Relaxed structures from a DFT study of these cases:
- Ti in place of one Al atom in the top plane of the Al-terminated RuAl(100) surface
- Ti in place of one Al atom 2.8 Å below the Al-terminated RuAl(100) surface
- Ti in place of one Al atom 5.8 Å below the Al-terminated RuAl(100) surface

They can include metastable forms, forms that only their symmetry keeps from distorting, and reference structures, such as a clean host or a free molecule. Many lattices were held, and may come from another functional. Learned potentials proposed many of the starting structures, and made any amorphous part.

A slab (39 Al, 32 Ru and 1 Ti atoms), relaxed in rev-vdW-DF2 with the first 24 atoms held:
72
Lattice="8.4615 0 0 0 8.4615 0 0 0 25.5" pbc="T T F"
Al 0 0 5.5
Al 4.231 0 5.5
Al 2.115 2.115 5.5
Al 6.346 2.115 5.5
Al 0 4.231 5.5
Al 4.231 4.231 5.5
Al 2.115 6.346 5.5
Al 6.346 6.346 5.5
Ru 2.115 0 6.996
Ru 6.346 0 6.996
Ru 0 2.115 6.996
Ru 4.231 2.115 6.996
Ru 2.115 4.231 6.996
Ru 6.346 4.231 6.996
Ru 0 6.346 6.996
Ru 4.231 6.346 6.996
Al 0 0 8.492
Al 4.231 0 8.492
Al 2.115 2.115 8.492
Al 6.346 2.115 8.492
Al 0 4.231 8.492
Al 4.231 4.231 8.492
Al 2.115 6.346 8.492
Al 6.346 6.346 8.492
Ru 2.114 0 9.987
Ru 6.347 0 9.987
Ru 0 2.116 9.986
Ru 4.231 2.117 9.988
Ru 2.115 4.231 9.986
Ru 6.346 4.231 9.986
Ru 0 6.346 9.986
Ru 4.231 6.345 9.988
Al 0 0.001 11.476
Al 4.231 0 11.47
Al 2.114 2.117 11.478
Al 6.347 2.117 11.477
Al 0 4.231 11.479
Al 4.231 4.231 11.477
Al 2.114 6.346 11.477
Al 6.347 6.346 11.477
Ru 2.12 0.001 12.974
Ru 6.342 0.001 12.974
Ru 0 2.115 12.971
Ru 4.23 2.111 12.974
Ru 2.116 4.232 12.971
Ru 6.345 4.232 12.971
Ru 0 6.348 12.971
Ru 4.23 6.351 12.974
Al 0 0.001 14.433
Al 4.231 0 14.441
Al 2.111 2.12 14.449
Al 6.35 2.12 14.449
Al 4.23 4.231 14.433
Al 2.111 6.343 14.449
Al 6.35 6.343 14.449
Al 0 4.232 14.453
Ru 2.131 0 16.03
Ru 6.33 0 16.03
Ru 0 2.105 16.014
Ru 4.231 2.1 16.03
Ru 2.126 4.232 16.014
Ru 6.335 4.232 16.014
Ru -0.001 6.357 16.014
Ru 4.231 6.362 16.031
Al 0 0 17.282
Ti 4.231 0 17.306
Al 2.099 2.132 17.303
Al 6.362 2.132 17.304
Al 0 4.231 17.272
Al 4.231 4.23 17.282
Al 2.099 6.33 17.304
Al 6.362 6.33 17.305

A slab (39 Al, 32 Ru and 1 Ti atoms), relaxed in rev-vdW-DF2 with the first 24 atoms held:
72
Lattice="8.4615 0 0 0 8.4615 0 0 0 25.5" pbc="T T F"
Al 0 0 5.5
Al 4.231 0 5.5
Al 2.115 2.115 5.5
Al 6.346 2.115 5.5
Al 0 4.231 5.5
Al 4.231 4.231 5.5
Al 2.115 6.346 5.5
Al 6.346 6.346 5.5
Ru 2.115 0 6.996
Ru 6.346 0 6.996
Ru 0 2.115 6.996
Ru 4.231 2.115 6.996
Ru 2.115 4.231 6.996
Ru 6.346 4.231 6.996
Ru 0 6.346 6.996
Ru 4.231 6.346 6.996
Al 0 0 8.492
Al 4.231 0 8.492
Al 2.115 2.115 8.492
Al 6.346 2.115 8.492
Al 0 4.231 8.492
Al 4.231 4.231 8.492
Al 2.115 6.346 8.492
Al 6.346 6.346 8.492
Ru 2.12 0.001 9.99
Ru 6.342 0.001 9.99
Ru 0 2.117 9.986
Ru 4.231 2.111 9.99
Ru 2.114 4.231 9.986
Ru 6.348 4.231 9.986
Ru 0 6.345 9.986
Ru 4.231 6.351 9.99
Al 0 0.001 11.456
Al 4.23 0.001 11.484
Al 2.109 2.123 11.476
Al 6.352 2.123 11.476
Al 0 4.232 11.483
Al 4.23 4.232 11.456
Al 2.109 6.342 11.476
Al 6.352 6.342 11.476
Ru 2.094 0.002 12.967
Ru 6.366 0.002 12.967
Ru -0.001 2.114 12.978
Ru 4.23 2.138 12.967
Ru 2.119 4.233 12.978
Ru 6.342 4.234 12.977
Ru 4.23 6.328 12.967
Ru -0.001 6.352 12.977
Ti 4.23 0.003 14.409
Al -0.001 0.003 14.477
Al 2.117 2.116 14.47
Al 6.343 2.116 14.47
Al -0.001 4.234 14.47
Al 4.23 4.234 14.477
Al 2.117 6.352 14.47
Al 6.343 6.352 14.47
Ru 2.106 0.004 16.041
Ru 6.354 0.004 16.041
Ru -0.001 2.113 16.029
Ru 4.23 2.128 16.041
Ru 2.12 4.234 16.03
Ru 6.34 4.234 16.03
Ru 4.23 6.341 16.04
Ru -0.001 6.355 16.03
Al -0.001 0.004 17.311
Al 4.23 0.003 17.293
Al 2.112 2.122 17.298
Al 6.348 2.122 17.298
Al 0 4.233 17.278
Al 4.23 4.235 17.311
Al 2.112 6.347 17.298
Al 6.349 6.347 17.298

A slab (39 Al, 32 Ru and 1 Ti atoms), relaxed in rev-vdW-DF2 with the first 24 atoms held:
72
Lattice="8.4615 0 0 0 8.4615 0 0 0 25.5" pbc="T T F"
Al 0 0 5.5
Al 4.231 0 5.5
Al 2.115 2.115 5.5
Al 6.346 2.115 5.5
Al 0 4.231 5.5
Al 4.231 4.231 5.5
Al 2.115 6.346 5.5
Al 6.346 6.346 5.5
Ru 2.115 0 6.996
Ru 6.346 0 6.996
Ru 0 2.115 6.996
Ru 4.231 2.115 6.996
Ru 2.115 4.231 6.996
Ru 6.346 4.231 6.996
Ru 0 6.346 6.996
Ru 4.231 6.346 6.996
Al 0 0 8.492
Al 4.231 0 8.492
Al 2.115 2.115 8.492
Al 6.346 2.115 8.492
Al 0 4.231 8.492
Al 4.231 4.231 8.492
Al 2.115 6.346 8.492
Al 6.346 6.346 8.492
Ru 2.126 0 9.981
Ru 6.336 0 9.981
Ru 0 2.126 9.981
Ru 4.231 2.115 9.994
Ru 2.115 4.231 9.994
Ru 6.347 4.231 9.994
Ru 0 6.335 9.981
Ru 4.231 6.347 9.994
Ti 0 0 11.488
Al 4.231 0 11.486
Al 2.113 2.113 11.487
Al 6.349 2.113 11.487
Al 0 4.231 11.486
Al 4.231 4.231 11.487
Al 2.113 6.349 11.487
Al 6.349 6.349 11.487
Ru 2.129 0 13.001
Ru 6.334 0 13.001
Ru 0 2.129 13.001
Ru 4.231 2.113 12.982
Ru 2.113 4.231 12.981
Ru 6.349 4.23 12.982
Ru 0 6.333 13.001
Ru 4.232 6.349 12.981
Al 0.001 0 14.472
Al 4.231 0 14.489
Al 2.121 2.121 14.478
Al 6.342 2.12 14.478
Al 0.001 4.231 14.489
Al 4.231 4.231 14.474
Al 2.122 6.34 14.478
Al 6.341 6.34 14.478
Ru 2.114 -0.001 16.037
Ru 6.349 -0.001 16.037
Ru 0.001 2.113 16.037
Ru 4.232 2.116 16.041
Ru 2.117 4.23 16.041
Ru 6.346 4.23 16.041
Ru 0.001 6.348 16.036
Ru 4.232 6.344 16.041
Al 0.001 -0.001 17.301
Al 2.116 2.114 17.298
Al 6.348 2.114 17.298
Al 0.001 4.23 17.299
Al 4.232 4.23 17.301
Al 2.116 6.345 17.298
Al 6.348 6.345 17.298
Al 4.232 8.46 17.299
